Relaxed point defects in CaZrO3 (Pnma)

Each is one defect in a periodic cell, named by the atoms that it adds and removes. Nearby atoms may have rearranged, and its site needn't be the most stable one. Unless it was free, the lattice is the bulk crystal's, which may come from another functional.

One interstitial C atom (CCa16O48Zr16, charge +2), loosely relaxed in r2SCAN:
81
Lattice="0 0 11.1571 -5.7707 -8.013 5.5785 5.7707 -8.013 5.5785" pbc="T T T"
Ca -0.329 -2.008 2.849
O 1.211 -3.455 3.92
O -1.697 -3.455 4.438
O -0.2 -5.956 4.912
Ca -2.571 -5.998 5.604
Zr -0.019 -3.963 5.552
Ca 3.179 -5.881 5.655
O 0.214 -1.949 6.173
O -3.866 -7.751 6.549
O 1.8 -7.511 6.617
O 1.667 -4.406 6.697
O -1.036 -7.376 7.189
O -1.26 -4.506 7.215
O 4.731 -7.543 7.324
O -2.519 -10.115 7.579
O 3.139 -9.991 7.747
Zr -2.573 -8.225 8.05
Zr 2.907 -7.993 8.29
Ca 0.359 -5.894 8.266
Zr 2.902 -11.988 8.378
Ca -0.286 -1.916 8.447
Ca -0.155 -10.161 8.475
O 2.748 -5.961 8.86
O -3.498 -6.547 9.205
O -4.312 -8.629 9.387
O 1.278 -8.477 9.489
O 1.11 -3.537 9.46
O 1.242 -11.587 9.565
C -4.413 -7.356 9.686
O -1.584 -8.613 9.871
O 4.137 -8.423 9.991
O -1.728 -11.611 10.08
O -1.826 -3.769 10.053
O -0.163 -6.031 10.542
O -0.248 -14.03 10.569
Ca 2.607 -9.9 11.018
Ca -3.133 -10.047 11.078
Zr -0.005 -8.047 11.11
Ca 2.953 -6.019 11.139
Zr 0.004 -15.996 11.173
Zr 0.029 -12.032 11.19
Zr -0.01 -3.994 11.16
Zr 5.655 -7.941 11.297
Ca -2.531 -5.894 11.366
O 0.199 -2.018 11.73
O 0.277 -10.039 11.765
O -4.047 -7.495 12.238
O 1.743 -7.63 12.271
O 1.683 -4.486 12.297
O 1.632 -12.686 12.399
O -1.19 -7.532 12.743
O -1.262 -12.358 12.778
O -1.166 -4.46 12.832
O 4.651 -7.598 12.994
O -2.676 -9.962 13.335
O 3.102 -10.047 13.335
Ca 0.281 -6.014 13.804
Zr -2.947 -11.922 13.929
Zr 2.829 -11.915 13.885
Zr -2.883 -7.975 13.926
Ca -0.33 -10.017 14.031
Zr 2.874 -7.99 13.998
Zr 2.9 -4.038 13.962
Ca -0.136 -13.741 14.096
O -3.088 -5.975 14.499
O 2.621 -6.019 14.55
O 1.183 -8.543 15.034
O -4.595 -8.435 15.037
O 1.096 -11.697 15.052
O -1.733 -11.49 15.58
O 4.071 -8.545 15.636
O -1.677 -8.414 15.581
O -0.567 -13.897 16.403
Ca -3.244 -9.955 16.53
Ca 2.585 -10.09 16.669
Zr 0.079 -7.966 16.659
Zr -0.087 -11.96 16.825
O 0.246 -9.941 17.343
O 1.72 -12.378 17.855
O -1.048 -12.344 18.615
Ca 0.328 -13.99 19.483

One interstitial C atom (CCa16O48Zr16, charge +4), loosely relaxed in r2SCAN:
81
Lattice="0 0 11.1571 -5.7707 -8.013 5.5785 5.7707 -8.013 5.5785" pbc="T T T"
Ca -0.224 -1.909 2.728
O 1.093 -3.557 3.783
O -1.957 -3.677 4.928
O -0.258 -5.987 4.983
Ca -2.597 -6.492 5.455
Zr 0.317 -4.07 5.501
Ca 3.24 -6.124 5.636
Zr -0.012 -0.035 5.595
C -2.339 -4.073 6.092
O 0.252 -2.098 6.143
O -4.075 -7.598 6.71
O 1.767 -7.638 6.675
O 1.79 -4.587 6.674
O -1.44 -4.388 6.979
O -1.159 -7.536 7.241
O 4.626 -7.627 7.269
O -2.659 -9.996 7.802
O 3.166 -10.035 7.928
Ca -0.297 -9.928 8.424
Zr -2.889 -7.985 8.361
Zr 2.915 -8.003 8.392
Ca 0.369 -6.114 8.368
Ca -0.267 -1.901 8.431
O -3.167 -5.923 8.893
O 2.713 -6.012 8.95
O 1.113 -11.548 9.428
O 1.086 -3.63 9.373
O -4.616 -8.417 9.473
O 1.129 -8.354 9.462
O -1.787 -11.526 10.084
O -1.744 -8.374 10.055
O 4.04 -8.42 10.084
O -1.785 -3.518 10.145
O -0.176 -13.977 10.618
O -0.284 -5.978 10.578
Zr -0.115 -11.946 11.062
Ca -3.147 -9.869 11.078
Ca 2.447 -9.69 11.108
Zr -0.042 -7.956 11.173
Ca -2.617 -6.056 11.209
Ca 3.195 -6.03 11.225
Zr 0.029 -4.007 11.17
O 0.219 -9.995 11.727
O 0.255 -1.993 11.655
O 2.185 -12.258 11.979
O -4.008 -7.641 12.214
O 1.754 -7.606 12.229
O 1.754 -4.442 12.227
O -1.039 -12.42 12.884
O 4.653 -7.657 12.894
O -1.151 -7.556 12.854
O -1.116 -4.355 12.932
O -2.658 -10.036 13.345
O 3.118 -10.042 13.369
Zr -2.889 -8.047 13.887
Ca 0.286 -6.005 13.863
Ca 0.194 -14.118 13.976
Zr -2.843 -12.028 13.972
Ca -0.327 -9.974 13.987
Zr 2.875 -8.007 13.965
Zr 2.77 -11.909 14.248
O -3.105 -6.006 14.462
O 2.645 -5.994 14.535
O 1.026 -11.548 15.02
O 1.15 -8.466 15.043
O -4.605 -8.377 15.036
O -1.747 -8.438 15.641
O -1.774 -11.591 15.679
O 4.018 -8.393 15.666
O -0.217 -14.029 16.235
Ca -3.178 -10.017 16.68
Zr 0.045 -8.031 16.724
Zr -0.062 -12.006 16.78
Ca 2.62 -9.89 16.814
O 0.241 -10.012 17.339
O 1.77 -12.429 17.781
O -1.135 -12.479 18.47
Zr 2.791 -12.043 19.432
Ca 0.277 -14.088 19.484
Zr -2.866 -12.022 19.474
Zr 0.004 -16.012 22.297

One interstitial C atom (CCa16O48Zr16), loosely relaxed in r2SCAN:
81
Lattice="0 0 11.1571 -5.7707 -8.013 5.5785 5.7707 -8.013 5.5785" pbc="T T T"
Ca -0.393 -2.207 2.787
O 1.149 -3.561 3.897
O -1.732 -3.555 4.472
O -0.198 -5.984 4.963
Zr -5.722 -7.966 5.592
Zr 0.035 -7.977 5.557
Ca -2.534 -5.962 5.611
Ca 3.201 -5.972 5.641
Zr 0.006 -3.974 5.605
O 0.201 -2.023 6.261
O -3.825 -7.706 6.401
O 1.763 -7.523 6.679
O 1.745 -4.431 6.691
O -1.116 -7.479 7.223
O 4.647 -7.491 7.251
O -1.171 -4.493 7.262
O -2.621 -10.02 7.711
O 3.119 -9.997 7.757
Zr -2.818 -8.006 8.237
Ca 0.334 -6.003 8.293
Zr -2.883 -11.994 8.367
Zr 2.841 -12.011 8.37
Zr 2.926 -7.995 8.355
Zr -2.88 -4.022 8.37
Ca -0.288 -9.999 8.458
Ca -0.333 -1.98 8.492
O -3.103 -6.027 8.992
O 2.705 -5.986 8.976
C -4.869 -7.846 9.136
O 1.173 -11.505 9.491
O 1.192 -8.422 9.466
O 1.141 -3.538 9.464
O -4.359 -8.89 9.695
O -1.67 -8.494 9.98
O 4.055 -8.532 10.044
O -1.729 -11.586 10.062
O -1.742 -3.562 10.066
O -0.22 -13.999 10.545
O -0.222 -5.986 10.556
Ca 2.581 -10.002 11.095
Zr -0.01 -8.003 11.137
Zr 0.012 -3.997 11.146
Zr 0.017 -12.013 11.155
Ca -3.071 -10.1 11.176
Zr 5.729 -8.025 11.194
Ca -2.572 -5.975 11.235
Ca 3.15 -6.016 11.267
O 0.216 -10.002 11.749
O 0.232 -1.986 11.732
O -4.045 -7.524 12.217
O 1.718 -12.487 12.27
O 1.714 -7.574 12.276
O 1.713 -4.468 12.277
O -1.195 -12.382 12.814
O -1.189 -7.496 12.789
O 4.575 -7.545 12.837
O -1.129 -4.368 12.878
O -2.642 -9.987 13.396
O 3.105 -10.032 13.373
Zr -2.897 -7.982 13.925
Ca 0.304 -5.981 13.854
Ca 0.181 -13.77 14.017
Zr -2.899 -11.994 13.977
Ca -0.301 -10.004 14.032
Zr 2.879 -8.008 13.963
O -3.141 -5.979 14.523
O 2.649 -6.003 14.531
O 1.117 -11.622 15.038
O -4.645 -8.428 14.976
O 1.186 -8.502 15.065
O -1.722 -11.512 15.632
O 4.07 -8.455 15.627
O -1.671 -8.426 15.567
O -0.344 -13.936 16.312
Ca -3.182 -9.923 16.622
Ca 2.599 -10.002 16.657
Zr -0.027 -11.974 16.791
O 0.255 -9.965 17.355
O 1.744 -12.436 17.831
O -1.123 -12.399 18.509
Ca 0.275 -14.046 19.422

One interstitial C atom (CCa16O48Zr16, charge -2), loosely relaxed in r2SCAN:
81
Lattice="0 0 11.1571 -5.7707 -8.013 5.5785 5.7707 -8.013 5.5785" pbc="T T T"
Ca -0.337 -2.009 2.887
O 1.146 -3.568 3.843
O -1.725 -3.525 4.457
O -0.275 -6.009 5.059
Ca 3.2 -6.01 5.637
Zr 0.006 -3.981 5.576
Ca -2.62 -6.008 5.777
O 0.279 -1.958 6.133
O 1.795 -7.625 6.598
O 1.795 -4.395 6.597
O -4.055 -7.599 6.664
O 4.58 -7.585 7.239
O -1.003 -7.882 7.283
O -1.002 -4.137 7.285
O -2.616 -10.046 7.762
O 3.092 -10.028 7.771
Ca -0.316 -9.979 8.37
Zr -2.902 -7.993 8.403
Zr 2.836 -8.015 8.355
Ca 0.035 -6.009 8.363
Zr -2.899 -4.025 8.401
Zr 2.835 -4.003 8.355
Ca -0.315 -2.042 8.369
C -2.323 -6.009 8.578
O 2.621 -6.009 8.919
O -3.635 -6.01 9.273
O 1.147 -11.549 9.461
O -4.655 -8.551 9.485
O 1.142 -8.481 9.482
O 1.144 -3.539 9.482
O 4.024 -8.462 10.037
O -1.729 -11.578 10.05
O -1.743 -8.505 10.149
O -1.743 -3.51 10.149
O -0.227 -14.022 10.573
O -0.128 -6.009 10.692
Zr 0.001 -12 11.144
Ca -3.199 -10.052 11.074
Ca 2.6 -10.017 11.103
Zr 0.002 -0.018 11.144
Zr -0.009 -8.041 11.181
Ca -2.498 -6.011 11.215
Ca 3.147 -6.008 11.207
Zr -0.008 -3.977 11.179
O 0.255 -10.022 11.793
O 0.255 -1.997 11.793
O 1.716 -12.429 12.243
O 1.757 -7.582 12.246
O 1.755 -4.436 12.248
O -4.047 -7.512 12.271
O -1.191 -12.448 12.818
O 4.628 -7.546 12.838
O -1.14 -7.562 12.888
O -1.14 -4.457 12.887
O -2.679 -10.004 13.349
O 3.155 -9.984 13.342
Ca 0.134 -14.024 13.833
Zr -2.897 -7.999 13.95
Zr 2.895 -8.024 13.928
Ca 0.315 -6.011 13.9
Ca -0.337 -10.007 14.044
O 2.648 -6.009 14.539
O -3.136 -6.01 14.596
O -4.625 -8.483 15.038
O 1.147 -8.452 14.998
O 1.116 -11.481 15.062
O -1.745 -11.571 15.614
O -1.726 -8.495 15.616
O 4.041 -8.453 15.63
O -0.343 -14.023 16.108
Zr 0.015 -16.003 16.707
Zr 0.016 -12.044 16.708
Ca -3.172 -10.019 16.68
Ca 2.57 -9.979 16.653
Zr 0.007 -8.037 16.73
O 0.278 -10.061 17.291
O 1.724 -12.523 17.849
O -1.143 -12.485 18.416
Ca 0.298 -14.022 19.439
Zr -2.875 -12.007 19.507
Zr 2.873 -12.035 19.528

One interstitial C atom (CCa16O48Zr16, charge +1, atomic moments summing to 0.7 μB), loosely relaxed in r2SCAN:
81
Lattice="0 0 11.1571 -5.7707 -8.013 5.5785 5.7707 -8.013 5.5785" pbc="T T T"
Zr -2.866 -3.989 2.791
Ca -0.299 -1.98 2.873
O 1.201 -3.485 3.906
O -1.702 -3.468 4.444
O -0.201 -5.964 4.924
Ca -2.561 -6 5.63
Zr -0.014 -3.957 5.553
Ca 3.187 -5.896 5.663
O 0.231 -1.951 6.141
O -3.882 -7.749 6.544
O 1.791 -7.508 6.631
O 1.668 -4.416 6.699
O -1.052 -7.411 7.21
O -1.244 -4.506 7.223
O 4.691 -7.521 7.288
O -2.544 -10.106 7.608
O 3.15 -9.998 7.746
Zr -2.634 -8.197 8.103
Zr 2.914 -7.998 8.306
Ca 0.357 -5.918 8.267
Ca -0.268 -1.906 8.406
Ca -0.178 -10.136 8.464
O 2.72 -5.964 8.878
O -3.414 -6.434 9.122
O -4.304 -8.62 9.428
O 1.231 -11.569 9.544
O 1.27 -8.48 9.493
O 1.104 -3.541 9.458
C -4.41 -7.242 9.673
O -1.578 -8.617 9.893
O 4.127 -8.427 9.984
O -1.73 -11.607 10.07
O -1.826 -3.747 10.067
O -0.178 -6.036 10.541
O -0.242 -14.035 10.557
Ca 2.62 -9.91 11.028
Ca -3.137 -10.039 11.06
Zr -0.01 -8.046 11.111
Zr 0.01 -16.007 11.171
Zr 0.024 -12.029 11.169
Ca 2.979 -6.054 11.156
Zr -0.027 -4.007 11.16
Ca -2.598 -5.965 11.318
O 0.185 -2.028 11.75
O 0.276 -10.04 11.764
O 1.726 -7.631 12.281
O 1.69 -4.498 12.285
O 1.644 -12.645 12.365
O -4.108 -7.465 12.399
O -1.264 -12.364 12.769
O -1.199 -7.551 12.757
O -1.171 -4.493 12.832
O 4.622 -7.595 12.918
O -2.684 -9.963 13.337
O 3.098 -10.068 13.351
Ca 0.286 -6.03 13.814
Zr 2.836 -11.953 13.9
Zr -2.939 -11.929 13.935
Ca -0.056 -13.753 14.048
Ca -0.327 -10.008 14.025
Zr -2.883 -7.975 13.961
Zr 2.897 -7.996 13.979
Zr 2.896 -4.038 13.95
O 2.635 -6.026 14.548
O -3.087 -5.972 14.551
O 1.097 -11.677 15.045
O 1.182 -8.525 15.035
O -4.587 -8.48 15.072
O -1.733 -11.47 15.582
O 4.08 -8.547 15.619
O -1.676 -8.429 15.614
O -0.573 -13.873 16.373
Ca -3.253 -9.966 16.559
Ca 2.592 -10.078 16.665
Zr 0.074 -7.971 16.676
Zr -0.027 -15.913 16.788
Zr -0.084 -11.957 16.816
O 0.265 -9.946 17.346
O 1.719 -12.405 17.85
O -1.054 -12.341 18.601
Ca 0.321 -14.011 19.455

One interstitial C atom (CCa16O48Zr16, charge +3, atomic moments summing to 0.7 μB), loosely relaxed in r2SCAN:
81
Lattice="0 0 11.1571 -5.7707 -8.013 5.5785 5.7707 -8.013 5.5785" pbc="T T T"
Ca -0.311 -1.931 2.831
O 1.245 -3.358 3.939
O -1.621 -3.591 4.322
O -0.247 -6.034 4.894
Zr 0.117 -4.158 5.34
Ca -2.687 -6.064 5.574
Ca 3.208 -6.004 5.705
O -0.255 -2.057 6.446
O 1.706 -7.545 6.677
O 1.649 -4.464 6.678
O -4.094 -7.525 6.756
C -1.425 -2.678 6.772
O -1.22 -7.385 7.195
O -1.213 -3.995 7.165
O 4.592 -7.593 7.252
O -2.624 -9.989 7.747
O 3.103 -10.04 7.763
Zr 2.867 -8.022 8.345
Ca 0.345 -5.992 8.303
Zr -2.852 -11.987 8.361
Zr -2.868 -8.03 8.358
Ca -0.276 -10.082 8.473
Ca -0.207 -1.985 8.836
O 2.644 -6.034 8.926
O -3.142 -6.003 9.036
O 1.2 -11.626 9.484
O -4.596 -8.479 9.537
O 1.171 -8.515 9.46
O 1.188 -3.645 9.509
O -1.69 -11.544 10.041
O -1.694 -8.47 10.011
O 4.064 -8.501 10.008
O -1.714 -3.529 10.01
O -0.219 -6.042 10.54
O -0.221 -14.029 10.566
Ca 2.503 -10.061 10.829
Ca -3.101 -9.955 11.071
Zr 0.02 -8.037 11.132
Zr 0.009 -15.998 11.192
Zr 0.009 -12.034 11.179
Ca 3.128 -5.96 11.198
Zr -0.008 -4.063 11.188
Ca -2.578 -6.125 11.3
O 0.271 -10.036 11.745
O 0.194 -2.023 11.676
O 1.738 -12.501 12.318
O -4.093 -7.717 12.262
O 1.705 -7.536 12.292
O 1.695 -4.465 12.328
O -1.191 -12.532 12.808
O -1.181 -7.646 12.798
O 4.557 -7.399 12.795
O -1.194 -4.593 12.774
O 3.432 -10.052 13.163
O -2.674 -10.053 13.343
Ca 0.235 -14.081 13.842
Ca 0.275 -6.131 13.766
Zr -2.873 -12.024 13.942
Zr -2.896 -8.049 13.949
Zr -2.867 -4.041 13.874
Ca -0.33 -9.943 14.002
Zr 2.923 -7.873 13.955
Zr 2.744 -12.115 14.096
O -3.126 -6.048 14.469
O 2.625 -5.974 14.592
O 1.207 -8.473 15.047
O 1.156 -11.43 15.056
O -4.525 -8.465 15.159
O -1.729 -11.594 15.622
O -1.699 -8.5 15.609
O 4.085 -8.474 15.576
O -0.252 -14.006 16.109
Ca -3.183 -10.047 16.646
Zr -0.056 -15.919 16.709
Ca 2.606 -9.956 16.664
Zr -0.007 -8.047 16.741
Zr -0.014 -11.989 16.753
O 0.233 -10.005 17.358
O 1.708 -12.527 17.795
O -1.151 -12.422 18.425
Ca 0.305 -13.975 19.465

One interstitial C atom (CCa40O120Zr40, charge -1, atomic moments summing to 0.6 μB), loosely relaxed in r2SCAN:
201
Lattice="5.7707 8.013 -11.1571 5.7707 -8.013 -11.1571 -11.5414 8.013 -5.5785" pbc="T T T"
O 3.131 5.956 -25.725
Ca -0.31 5.966 -25.031
O 1.148 4.42 -24.005
O 1.127 7.433 -23.964
O 4.032 4.437 -23.416
O -1.738 7.558 -23.426
Ca 2.563 5.969 -22.389
Zr -0.005 3.996 -22.311
Zr 5.769 4.013 -22.329
Zr 0.004 8 -22.327
Ca 8.956 2.003 -22.234
Ca -2.58 10.016 -22.241
O 0.217 5.992 -21.696
O 7.494 0.46 -21.216
O 1.736 3.548 -21.228
O 7.494 3.545 -21.215
O 1.727 8.467 -21.215
O 10.359 0.441 -20.652
O -1.164 3.526 -20.628
O 4.616 3.541 -20.642
O -1.158 8.458 -20.626
O -2.658 6.006 -20.124
O 3.138 6.005 -20.13
Ca 0.286 2.003 -19.566
Ca 6.074 2.003 -19.623
Ca 0.323 10.016 -19.644
Zr 8.641 -0.014 -19.533
Zr -2.879 4.001 -19.52
Zr 2.886 4.002 -19.537
Zr -2.879 8.014 -19.53
Zr 2.885 7.998 -19.529
Zr -2.879 12.018 -19.53
Ca -0.307 6.022 -19.442
O -3.126 2.003 -18.901
O 2.637 2.003 -18.926
O 8.438 2.003 -18.944
O -3.13 10.016 -18.934
O 1.163 4.473 -18.477
O 1.157 7.585 -18.454
O 6.926 -0.459 -18.423
O -4.614 4.465 -18.423
O 6.926 4.465 -18.423
O -4.615 7.561 -18.426
O -4.615 12.472 -18.426
O 4.059 -0.45 -17.858
O -1.712 4.481 -17.866
O 4.059 4.457 -17.858
O -1.731 7.563 -17.84
O -0.233 10.016 -17.389
O 5.546 2.003 -17.341
O -0.266 2.003 -17.242
Ca 2.611 -1.987 -16.814
Ca 8.36 -2.003 -16.813
Ca -3.176 6.015 -16.818
Ca 2.611 5.994 -16.814
Zr 0.018 8.035 -16.753
Zr 0.02 -0.032 -16.739
Zr 5.773 0.001 -16.733
Ca 3.204 2.003 -16.666
Zr 0.019 4.038 -16.739
Zr 5.773 4.005 -16.733
Ca -2.574 10.017 -16.668
Ca -2.618 2.001 -16.606
O 0.321 -2.059 -16.21
O 0.321 6.065 -16.21
O 6.008 -2.003 -16.141
O -5.537 6.019 -16.148
O 6.008 6.009 -16.141
O -5.537 14.013 -16.148
O 1.797 0.41 -15.699
O 1.796 3.596 -15.698
O 7.5 -4.47 -15.631
O -4.054 0.437 -15.609
O 7.503 0.455 -15.639
O 7.503 3.55 -15.639
O -4.054 3.568 -15.609
O -4.047 8.485 -15.642
O 1.74 8.498 -15.637
O -4.048 11.547 -15.642
O -1.149 8.49 -15.07
O -1.149 11.542 -15.071
O -1.012 0.098 -15.04
O 4.626 0.455 -15.048
O 4.626 3.551 -15.048
O -1.012 3.908 -15.04
O -2.639 6.062 -14.568
O 3.125 -2.006 -14.542
O 3.125 6.012 -14.542
Zr 2.887 -4.009 -13.956
Ca -0.29 -1.983 -13.955
Zr 2.865 0.013 -13.963
Ca -5.615 2.003 -14.04
Ca 0.118 2.003 -14.027
Ca 6.077 2.003 -14.028
Zr 2.865 3.993 -13.963
Ca -0.289 5.988 -13.954
Zr -2.877 8.026 -13.959
Zr 2.887 8.015 -13.956
Ca -5.46 10.016 -14.016
Ca 0.311 10.016 -14.03
Zr -2.877 12.006 -13.958
Ca 5.461 -1.991 -13.871
Zr -2.902 -0.072 -13.914
Zr -2.902 4.077 -13.914
Ca 5.461 5.997 -13.871
Ca -6.08 6.052 -13.873
C -2.324 2.003 -13.771
O 2.605 2.003 -13.377
O -3.118 10.016 -13.347
O -3.527 2.003 -13.07
O 1.159 -3.553 -12.857
O 1.158 7.559 -12.857
O 1.165 -0.478 -12.84
O 1.165 4.484 -12.839
O -4.643 4.586 -12.807
O -4.623 7.598 -12.848
O 4.049 -3.547 -12.271
O 4.041 -0.443 -12.271
O 4.041 4.45 -12.271
O -7.508 4.462 -12.27
O -7.503 7.556 -12.262
O -1.738 7.582 -12.259
O 4.048 7.553 -12.271
O -7.503 12.476 -12.262
O -1.753 -0.492 -12.201
O -1.753 4.498 -12.202
O 5.516 2.003 -11.769
O -6.03 10.016 -11.76
O -0.219 10.016 -11.763
O 5.55 -6.01 -11.738
O -6.049 2.003 -11.744
O -0.186 2.003 -11.694
Zr 5.773 -3.994 -11.162
Ca 2.592 -1.996 -11.249
Zr -0.004 -0.024 -11.167
Zr 5.768 0.009 -11.165
Zr -5.766 4.019 -11.17
Zr -0.004 4.03 -11.167
Zr 5.768 3.996 -11.165
Ca 2.592 6.003 -11.249
Ca -3.207 6.052 -11.232
Zr -5.776 8.023 -11.154
Zr -0.002 8.006 -11.172
Zr 5.773 8 -11.161
Ca 3.16 2.003 -11.105
Ca -8.357 10.016 -11.08
Ca -2.57 10.017 -11.088
Ca -2.52 2.003 -10.961
O 0.261 -2.013 -10.545
O -5.554 6.026 -10.539
O 0.261 6.019 -10.545
O 1.735 0.446 -10.054
O -4.044 3.551 -10.057
O 1.735 3.559 -10.053
O -4.034 8.47 -10.072
O 4.588 -4.449 -9.495
O -1.148 0.452 -9.465
O 4.617 0.455 -9.469
O 4.617 3.55 -9.469
O -6.93 3.561 -9.47
O -1.148 3.554 -9.465
O -6.934 8.492 -9.471
O -1.154 8.478 -9.485
O 3.119 -1.998 -8.972
O -8.429 6.013 -8.967
O -2.633 6.014 -8.974
O 3.119 6.004 -8.972
Ca 0.304 2.003 -8.467
Zr 2.87 -3.993 -8.376
Zr 2.882 0.003 -8.374
Zr -2.886 4.021 -8.372
Zr 2.882 4.002 -8.374
Zr -8.65 8.017 -8.364
Zr -2.885 8.017 -8.381
Ca -0.299 -2.007 -8.292
Ca -6.078 5.997 -8.285
Ca -0.3 6.013 -8.292
O -3.088 2.003 -7.802
O 2.641 2.003 -7.771
O 1.161 -0.463 -7.263
O -4.614 4.434 -7.297
O 1.161 4.469 -7.262
O -4.608 7.546 -7.32
O -10.385 7.554 -7.266
O -1.724 -0.457 -6.682
O -7.501 4.456 -6.683
O -1.724 4.464 -6.682
O -7.483 7.538 -6.709
O -0.228 2.003 -6.187
Ca 2.589 -2.004 -5.656
Ca -8.947 6.004 -5.661
Zr 0.008 0.002 -5.579
Zr -5.753 3.984 -5.596
Zr 0.008 4.004 -5.579
Ca -2.573 2.004 -5.518
O 1.73 0.462 -4.474
O -4.032 3.52 -4.479
O -1.149 0.46 -3.899
O -1.15 3.545 -3.899
Ca 0.301 2.003 -2.859
O -3.11 2.003 -2.184

One interstitial P atom (Ca16O48PZr16, charge -3), loosely relaxed in r2SCAN:
81
Lattice="0 0 11.1571 -5.7707 -8.013 5.5785 5.7707 -8.013 5.5785" pbc="T T T"
Ca -0.059 -1.771 2.802
O 1.159 -3.504 3.902
O -1.708 -3.475 4.492
O -0.218 -5.928 5.113
Ca -2.573 -5.431 5.458
Zr -5.58 -8 5.572
P -2.873 -7.999 5.588
Zr -0.167 -8.006 5.592
Zr 0.077 -3.914 5.581
Ca 3.189 -6.055 5.651
O 0.253 -1.995 6.317
O 1.646 -7.516 6.718
O 1.774 -4.436 6.667
O 4.394 -7.387 7.03
O -1.16 -4.408 7.257
O -4.828 -7.872 7.529
O -0.864 -7.755 7.592
O 3.244 -9.951 7.709
O -2.706 -10.133 7.89
Zr -2.881 -8.037 8.247
Ca 0.359 -5.982 8.193
Zr 2.953 -11.907 8.298
Zr 2.921 -7.957 8.29
Ca -0.291 -9.907 8.437
Zr -2.87 -4.036 8.392
Ca -0.329 -2.01 8.547
O -3.102 -6.04 8.907
O 2.71 -5.975 8.973
O 1.248 -11.509 9.499
O 1.308 -8.496 9.549
O 1.186 -3.586 9.473
O -4.335 -8.607 9.83
O -1.636 -8.604 9.954
O 4.189 -8.419 9.952
O -1.739 -11.668 10.077
O -1.738 -3.565 10.072
O -0.218 -6.004 10.422
O -0.105 -13.99 10.581
Zr 0.013 -11.991 11.126
Ca -3.048 -9.984 11.111
Ca 2.602 -9.873 11.053
Zr -0.058 -7.982 11.091
Zr -5.672 -8.03 11.222
Ca -2.681 -6.027 11.214
Zr -0.036 -4.084 11.155
Ca 3.208 -6.128 11.256
O 0.25 -2.068 11.618
O 0.213 -9.996 11.72
O 1.76 -4.508 12.23
O 1.664 -12.419 12.339
O 1.622 -7.589 12.36
O -4.098 -7.406 12.364
O -1.392 -7.411 12.494
O -1.154 -12.387 12.814
O 4.503 -7.517 12.761
O -1.103 -4.485 12.847
O 3.087 -10.037 13.344
O -2.641 -9.971 13.423
Ca 0.185 -13.949 13.897
Zr -2.87 -11.978 13.931
Ca 0.093 -6.244 13.942
Ca -0.152 -10.076 13.993
Zr 2.889 -8.05 14.019
Zr 2.86 -4.097 14.004
Zr -2.862 -7.971 14.078
O -3.019 -5.873 14.413
O 2.567 -6.053 14.591
O -4.868 -8.265 14.731
O -0.923 -8.161 14.8
O 1.19 -11.619 15.086
O 1.408 -8.591 15.282
O -1.641 -11.62 15.572
O 4.152 -8.491 15.6
O -0.171 -14.028 16.173
Ca 2.602 -9.956 16.651
Zr 0.022 -12.034 16.768
Ca -3.171 -10.556 16.846
O 0.129 -10.029 17.308
O 1.782 -12.343 17.809
O -1.189 -12.519 18.409
Ca 0.327 -14.122 19.459

One interstitial P atom (Ca16O48PZr16, charge -1), relaxed in r2SCAN:
81
Lattice="0 0 11.1571 -5.7707 -8.013 5.5785 5.7707 -8.013 5.5785" pbc="T T T"
Ca -0.247 -1.923 2.821
Zr 2.901 -4.042 2.898
O 1.13 -3.545 3.876
O -1.741 -3.558 4.462
O -0.311 -6.011 5.018
Ca -2.704 -5.455 5.461
Zr 0.051 -4 5.567
Zr -0.108 -7.975 5.696
Ca 3.283 -6.144 5.694
O 0.251 -2.016 6.152
O 1.754 -7.636 6.652
O 1.715 -4.551 6.673
O -4.166 -7.185 6.832
O 4.647 -7.619 7.202
O -1.158 -4.375 7.266
O 3.147 -10.013 7.698
O -0.778 -7.713 7.677
O -2.641 -10.036 7.963
Zr -2.771 -7.972 8.265
Zr 2.912 -8.015 8.345
Ca 0.356 -5.892 8.347
Ca -0.319 -2.099 8.401
Ca -0.255 -9.959 8.483
O 2.682 -6.043 8.934
O -3.041 -5.96 8.984
O -4.561 -8.412 9.439
O 1.212 -11.587 9.493
O 1.196 -3.626 9.481
O 1.287 -8.524 9.594
O 4.122 -8.522 9.983
O -1.731 -11.532 10.113
O -1.747 -8.359 10.11
O -1.686 -3.448 10.069
O -0.147 -13.988 10.534
O -0.218 -5.978 10.589
Ca -3.17 -9.879 11.046
Ca 2.592 -9.983 11.096
Zr -5.742 -8.015 11.135
Zr -0.018 -11.995 11.159
Zr 0 -7.995 11.18
Ca 3.209 -6.027 11.228
Zr -0.028 -3.998 11.176
Ca -2.571 -6.124 11.254
O 0.198 -9.987 11.737
O 0.354 -1.986 11.714
O -3.986 -7.651 12.196
O 1.694 -12.254 12.338
O 1.683 -7.492 12.336
O 1.758 -4.45 12.294
O 4.517 -7.48 12.72
O -1.165 -12.556 12.796
O -1.177 -7.59 12.874
O -1.102 -4.446 12.866
O -2.693 -10.046 13.327
O 3.132 -9.966 13.385
Ca 0.274 -14.069 13.887
Zr -2.85 -12.021 13.879
Ca 0.283 -6.066 13.909
Zr 2.885 -12 14.013
Ca -0.24 -9.955 14.011
Zr -2.971 -8.03 14.023
Zr 2.898 -7.994 13.977
O -3.107 -5.971 14.355
O -4.959 -8.283 14.635
O 2.661 -5.996 14.625
O 1.198 -11.469 15.097
O 1.168 -8.399 15.115
O -1.566 -8.817 15.485
O -1.656 -11.759 15.552
O 4.062 -8.369 15.664
O -0.165 -14.033 16.163
Ca 2.539 -9.867 16.626
Zr -5.597 -8.025 16.625
Zr 0.054 -12.022 16.737
P -2.822 -8.031 16.697
Ca -3.048 -10.589 16.869
O 0.19 -10.028 17.362
O 1.76 -12.491 17.787
O -1.193 -12.425 18.395
Ca 0.279 -14.055 19.413
Zr 2.899 -11.968 19.43
